Relaxed crystal structures

CaSnF4 (P4/nmm), relaxed in r2SCAN:
{"group": "P4/nmm", "origin": 2, "cell": {"a": 4.214, "c": 10.075}, "sites": [["Ca", "2c", 0.25, 0.25, 0.1004], ["Sn", "2c", 0.75, 0.75, 0.3572], ["F", "2a", 0.75, 0.25, 0], ["F", "2c", 0.75, 0.75, 0.1514], ["F", "4f", 0.75, 0.25, 0.2855]]}

Ca2ZrF8 (P-421c), relaxed in r2SCAN:
{"group": "P-42_1c", "cell": {"a": 5.165, "c": 11.206}, "sites": [["Zr", "2a", 0, 0, 0], ["Ca", "4c", 0, 0, 0.3283], ["F", "8e", 0.1561, 0.2004, 0.1635], ["F", "8e", 0.2248, 0.2966, 0.9448]]}
